Relaxed surfaces of P3Li18Zn5Be (P31m)

Miller indices refer to the conventional cell with roughly a = 7.3 Å, c = 7.9 Å. A slab's termination, or an adsorbate's site, needn't be the most stable one. Unless it was free, the lattice is the bulk crystal's, which may come from another functional.

A (0001) slab (2 Be, 36 Li, 6 P and 10 Zn atoms), relaxed in PBEsol with the first 24 atoms held:
54
Lattice="7.2915 0 0 -3.6457 6.3146 0 0 0 29.7624" pbc="T T F"
Li 4.853 0 11.876
Li 1.219 2.112 11.876
Li -2.427 4.203 11.876
Li 3.646 2.105 12.43
Li 0 4.21 12.43
Li 0 0 12.465
P 2.442 0 13.395
P -1.221 2.114 13.395
P 2.425 4.2 13.395
Li 4.879 0 14.345
Li 1.206 2.09 14.345
Li -2.439 4.225 14.345
Li 3.646 2.105 14.881
Li 0 4.21 14.881
Li 0 0 15.025
Li 2.474 0 16.012
Li -1.237 2.143 16.012
Li 2.409 4.172 16.012
Zn 4.977 0 17.132
Zn 1.157 2.004 17.132
Zn -2.488 4.31 17.132
Be 0 0 17.513
Zn 3.646 2.105 17.507
Zn 0 4.21 17.507
Li 3.646 2.105 7.212
Li 0 0 7.385
Li -1.118 2.388 8.247
Li 2.136 4.152 8.247
Li -1.018 6.089 8.247
Zn 5.024 0.075 9.276
Zn 1.198 1.926 9.276
Zn 4.714 4.314 9.276
Zn 3.646 2.105 9.726
Zn 0 4.21 9.693
Be 0 0 9.762
Li -1.188 2.082 10.792
Li 2.437 4.244 10.792
Li -1.248 6.303 10.792
Li -1.018 2.048 18.698
Li 2.382 4.409 18.698
Li -1.363 6.173 18.698
Li 4.555 0.499 19.848
Li 1.801 2.12 19.848
Li 4.581 3.695 19.848
Li 0 4.21 20.12
Li 0 0 20.405
P -1.225 2.201 21.311
P 2.352 4.153 21.311
P -1.127 6.275 21.311
Li 3.646 2.105 21.838
Li 5.278 0.018 22.214
Li 1.022 1.734 22.214
Li 4.637 4.562 22.214
Li 0 4.21 22.378

A (0001) slab (2 Be, 36 Li, 6 P and 10 Zn atoms), relaxed in PBEsol with the first 24 atoms held:
54
Lattice="7.2915 0 0 -3.6457 6.3146 0 0 0 29.6188" pbc="T T F"
Li 4.853 0 11.732
Li 1.219 2.112 11.732
Li -2.427 4.203 11.732
Li 0 0 12.321
Li 3.646 2.105 12.287
Li 0 4.21 12.287
P 2.442 0 13.251
P -1.221 2.114 13.251
P 2.425 4.2 13.251
Li 4.879 0 14.201
Li 1.206 2.09 14.201
Li -2.439 4.225 14.201
Li 3.646 2.105 14.738
Li 0 4.21 14.738
Li 0 0 14.881
Li 2.474 0 15.869
Li -1.237 2.143 15.869
Li 2.409 4.172 15.869
Zn 4.977 0 16.989
Zn 1.157 2.004 16.989
Zn -2.488 4.31 16.989
Be 0 0 17.37
Zn 3.646 2.105 17.364
Zn 0 4.21 17.364
Li 0 0 7.342
Li 2.756 0 7.958
Li -1.378 2.387 7.958
Li 2.268 3.928 7.958
Zn 5.059 0 9.147
Zn 1.116 1.933 9.147
Zn -2.529 4.381 9.147
Zn 3.646 2.105 9.449
Zn 0 4.21 9.449
Be 0 0 9.704
Li 2.423 0 10.62
Li -1.212 2.098 10.62
Li 2.434 4.216 10.62
Li 2.386 0 18.434
Li -1.193 2.067 18.434
Li 2.452 4.248 18.434
Li 4.81 0 19.586
Li 1.241 2.149 19.586
Li -2.405 4.166 19.586
Li 3.646 2.105 19.98
Li 0 4.21 19.98
Li 0 0 20.173
P 2.56 0 21.113
P -1.28 2.217 21.113
P 2.366 4.098 21.113
Li 5.321 0 22.047
Li 0.985 1.706 22.047
Li -2.661 4.608 22.047
Li 3.646 2.105 22.267
Li 0 4.21 22.267

A (2-1-11) slab (4 Be, 72 Li, 12 P and 20 Zn atoms), relaxed in PBEsol with the first 42 atoms held:
108
Lattice="10.7148 0 0 3.272 10.203 0 0 0 27.1266" pbc="T T F"
Li 7.287 0.086 11.205
Li 4.789 3.493 11.229
Li 2.308 6.913 11.205
Be 0.537 0.391 11.445
Zn 8.766 3.789 11.443
Zn 6.285 7.19 11.443
P 4.933 0.981 11.91
P 2.441 4.398 11.91
P 10.675 7.787 11.925
Zn 9.397 1.52 12.334
Zn 4.317 8.484 12.334
Zn 6.798 4.959 12.492
Li 2.59 1.889 12.625
Li 10.799 5.272 12.611
Li 8.318 8.673 12.611
Li 6.873 2.362 12.998
Li 4.348 5.824 12.998
Li 12.582 9.178 13.057
Li 11.214 2.978 13.483
Li 8.741 6.377 13.473
Li 6.26 9.769 13.483
Li 12.595 6.582 13.643
Li 10.114 9.983 13.643
Li 4.466 3.258 13.704
Li 0.534 0.39 14.09
Li 8.737 3.801 14.132
Li 6.287 7.159 14.132
Li 4.789 0.907 14.511
Li 2.326 4.283 14.511
Li 10.541 7.69 14.535
Zn 8.766 1.184 14.749
Zn 3.804 7.986 14.749
Be 6.29 4.588 14.752
P 2.441 1.781 15.232
P 10.686 5.178 15.217
P 8.194 8.594 15.217
Zn 6.798 2.478 15.641
Zn 4.435 5.716 15.641
Zn 12.551 9.155 15.799
Li 10.799 2.667 15.918
Li 8.343 6.086 15.932
Li 5.837 9.469 15.918
Li 7.11 5.187 7.238
Li 9.489 1.132 7.433
Li 3.069 2.239 7.43
Li 11.728 8.555 7.358
Li 3.975 8.69 7.433
Li 11.202 5.673 7.484
Li 8.823 8.935 7.484
Li 7.007 2.462 7.784
Li 4.484 5.92 7.784
Zn 11.213 3.002 8.277
Zn 6.283 9.76 8.277
Be 8.848 6.454 8.406
P 7.406 0.167 8.645
P 2.421 7.001 8.645
P 4.95 3.611 8.652
Zn 9.176 4.242 8.873
Zn 6.841 7.443 8.873
Li 5.082 1.105 9.014
Li 2.604 4.502 9.014
Zn 1.008 0.735 9.137
Li 10.794 7.874 9.454
Li 9.222 1.686 9.806
Li 6.806 4.965 9.789
Li 4.422 8.267 9.806
Li 12.79 9.33 9.892
Li 3.053 2.227 10.132
Li 11.243 5.506 10.119
Li 8.676 9.024 10.119
Li 6.759 2.37 10.299
Li 4.321 5.712 10.299
Li 11.29 2.942 10.881
Li 8.771 6.398 10.87
Li 6.249 9.853 10.881
Li 4.397 3.208 16.254
Li 12.636 6.444 16.276
Li 9.995 10.064 16.276
Li 10.147 7.402 16.985
Li 0.902 0.658 17.069
Li 3.858 0.924 17.246
Li 2.058 3.392 17.246
Li 6.287 4.586 17.241
Li 8.874 1.072 17.345
Li 8.648 3.683 17.342
Li 6.148 7.11 17.342
Li 3.731 8.122 17.345
Li 10.739 5.056 17.708
Li 8.094 8.682 17.708
Be 12.009 8.761 18.026
Zn 6.312 2.003 18.111
Zn 3.835 5.399 18.111
P 8.27 6.033 18.5
P 10.662 2.573 18.638
P 5.706 9.367 18.638
Zn 12.596 6.761 18.871
Zn 10.284 9.93 18.871
Zn 4.297 3.134 18.958
Li 13.821 10.082 19.268
Li 2.059 1.502 19.396
Li 10.138 7.395 19.588
Li 8.449 1.834 19.735
Li 6.43 4.691 19.663
Li 4.327 7.485 19.735
Li 4.617 0.505 19.757
Li 1.891 4.243 19.757
Li 9.621 4.5 19.831
Li 7.223 7.787 19.831

A (10-11) slab (3 Be, 54 Li, 9 P and 15 Zn atoms), relaxed in PBEsol with the first 34 atoms held:
81
Lattice="7.2915 0 0 3.6457 10.0755 0 0 0 28.7234" pbc="T T F"
P 6.087 2.16 11.257
Li 1.233 2.9 11.852
Zn 4.803 6.329 12.038
Li 8.511 9.729 11.951
Zn 7.291 6.684 12.194
Li 7.291 0.089 12.293
Li 3.646 3.43 12.279
P 2.425 0.835 12.905
Li 6.12 4.2 12.897
Li 9.737 7.538 12.915
Li 4.852 1.591 13.481
Zn 8.623 5.072 13.599
Li 4.865 8.418 13.58
Li 7.291 1.999 13.829
Be 3.646 5.369 13.838
Li 7.291 8.846 13.933
Li 6.046 6.236 14.535
P 9.716 9.603 14.53
Li 2.409 2.857 14.567
Li 1.206 0.252 15.145
Zn 4.803 3.816 15.161
Li 8.499 7.095 15.226
Li 3.646 0.68 15.469
Zn 7.291 4.046 15.475
Li 3.646 7.553 15.595
Li 6.054 1.585 16.148
Li 2.446 4.933 16.155
P 6.087 8.278 16.178
Li 8.524 9.018 16.773
Li 4.865 5.771 16.871
Zn 1.157 2.371 16.958
Zn 3.646 2.726 17.115
Li 7.291 6.207 17.213
Li 3.646 9.548 17.199
Li 5.986 2.842 6.241
Li 2.389 0.298 6.639
Li 6.169 7.083 7.119
Zn 7.217 0.642 7.314
Zn 4.742 0.599 7.542
Li 8.265 3.246 7.674
Li 3.826 3.172 7.798
Li 9.608 8.318 7.831
P 6.049 4.725 8.001
Li 8.307 5.711 8.616
Zn 4.857 8.985 8.584
Li 3.809 5.816 8.654
Be 7.194 9.114 8.748
Li 6.116 2.473 8.876
Li 1.24 1.352 9.74
P 2.386 3.683 9.661
Li 6.047 6.746 9.717
Li 6.093 0.057 9.772
Li 4.798 4.197 10.229
Zn 8.407 7.816 10.237
Li 3.753 1.516 10.324
Li 7.28 4.332 10.347
Zn 3.611 7.898 10.479
Li 6.012 9.027 11.14
Li 2.371 5.577 11.177
P 9.689 6.984 17.744
Li 2.488 0.196 17.781
Li 6.12 3.616 17.935
Zn 5.001 1.108 18.551
Li 8.589 4.59 18.579
Li 4.777 7.648 18.596
Li 7.329 7.988 18.702
Be 7.286 1.419 18.79
Li 3.655 5.168 18.969
Li 2.339 2.345 19.362
Li 9.766 8.832 19.448
P 6.155 5.704 19.552
Zn 4.869 10.052 20.096
Li 4.614 3.181 20.217
Zn 3.687 0.032 20.322
Li 8.636 6.316 20.439
Li 7.448 3.737 20.659
P 2.505 4.245 20.947
Li 6.189 0.756 21.109
Li 6.134 7.895 21.052
Li 4.318 5.71 21.358
Li 2.37 1.988 21.871

A (11-21) slab (4 Be, 72 Li, 12 P and 20 Zn atoms), relaxed in PBEsol with the first 42 atoms held:
108
Lattice="10.7148 0 0 -3.272 10.203 0 0 0 26.9985" pbc="T T F"
Be 7.979 1.995 11.214
Zn -0.259 5.4 11.217
Zn 2.222 8.801 11.217
Li 0.546 2.215 11.388
Li 3.019 5.614 11.377
Li 5.5 9.007 11.388
P 3.3 2.792 11.842
P 5.792 6.208 11.842
P -2.441 9.597 11.857
Li 3.57 0.001 12.323
Li 6.156 3.326 12.263
Li 8.532 6.803 12.323
Zn 6.913 0.293 12.425
Zn 9.275 3.531 12.425
Zn 1.16 6.97 12.582
Li 9.611 0.806 12.923
Li 1.408 4.216 12.964
Li 3.858 7.575 12.964
Li 4.28 4.694 13.341
Li 1.774 1.311 13.355
Li 6.736 8.113 13.355
Li 4.836 1.702 13.643
Li 7.299 5.078 13.643
Li -0.916 8.485 13.667
Li -0.557 5.57 14.031
Li 1.968 9.033 14.031
Li 7.721 2.184 14.091
Zn -0.259 2.794 14.524
Be 2.226 6.192 14.521
Zn 4.703 9.596 14.524
Li 3.019 3 14.694
Li 5.508 6.412 14.694
Li -2.734 9.81 14.684
P 3.311 0.202 15.148
P 8.262 6.988 15.148
P 5.792 3.591 15.163
Li 6.051 0.797 15.63
Li 8.532 4.198 15.63
Li 0.403 7.522 15.569
Zn 1.16 4.489 15.731
Zn 3.522 7.728 15.731
Zn 9.394 0.964 15.889
Li 7.24 2.535 6.523
Li -0.915 6.178 6.513
Li 1.28 9.188 6.513
Li 2.488 0.636 7.429
Li 5.076 4.113 7.405
Li 7.597 7.639 7.429
Li 9.578 0.829 7.699
Li 1.278 4.246 7.696
Li 3.79 7.69 7.696
Zn 5.346 1.275 7.913
Zn 7.861 4.723 7.913
Be -0.441 8.138 8.111
P 0.893 1.953 8.715
P 3.383 5.348 8.674
P 5.856 8.756 8.715
Li 3.337 2.752 8.898
Li 5.841 6.185 8.898
Zn -1.276 6.244 9.051
Zn 1.107 9.511 9.051
Li -2.399 9.566 9.072
Zn 7.01 2.703 9.151
Li 1.442 6.764 9.281
Li -1.024 3.352 9.397
Li 3.938 10.155 9.397
Li 9.875 0.613 10.145
Li 1.721 3.964 10.124
Li 4.193 7.354 10.124
Li 2.395 0.877 10.347
Li 4.865 4.268 10.334
Li 7.339 7.655 10.347
Li 5.212 1.394 10.697
Li 7.707 4.814 10.697
Li -0.515 8.192 10.743
Li 1.382 1.575 16.292
Li 3.858 5.002 16.266
Li 6.365 8.406 16.292
Li -1.513 8.92 16.641
Li 4.23 2.145 16.671
Li 6.692 5.52 16.671
Li 7.381 2.432 16.871
Li -0.831 5.822 16.862
Li 1.645 9.216 16.862
Li -0.596 3.029 17.636
Li 4.376 9.845 17.636
Li 1.89 6.437 17.662
Be 10.377 0.246 17.92
Zn 2.146 3.634 17.926
Zn 4.638 7.05 17.926
Li 3.275 0.218 18.018
Li 8.235 7.018 18.018
Li 5.747 3.624 18.104
P 5.72 1.038 18.303
P 8.201 4.44 18.303
P -0.03 7.838 18.283
Zn 1.209 1.584 18.976
Zn 6.303 8.568 18.976
Zn 3.752 5.08 19.143
Li 7.827 2.106 19.274
Li -0.443 5.544 19.303
Li 2.028 8.932 19.303
Li 4.024 2.215 19.604
Li 6.563 5.695 19.604
Li -1.709 9.063 19.558
Li 10.12 0.434 20.473
Li 1.816 3.708 20.504
Li 4.467 7.341 20.504
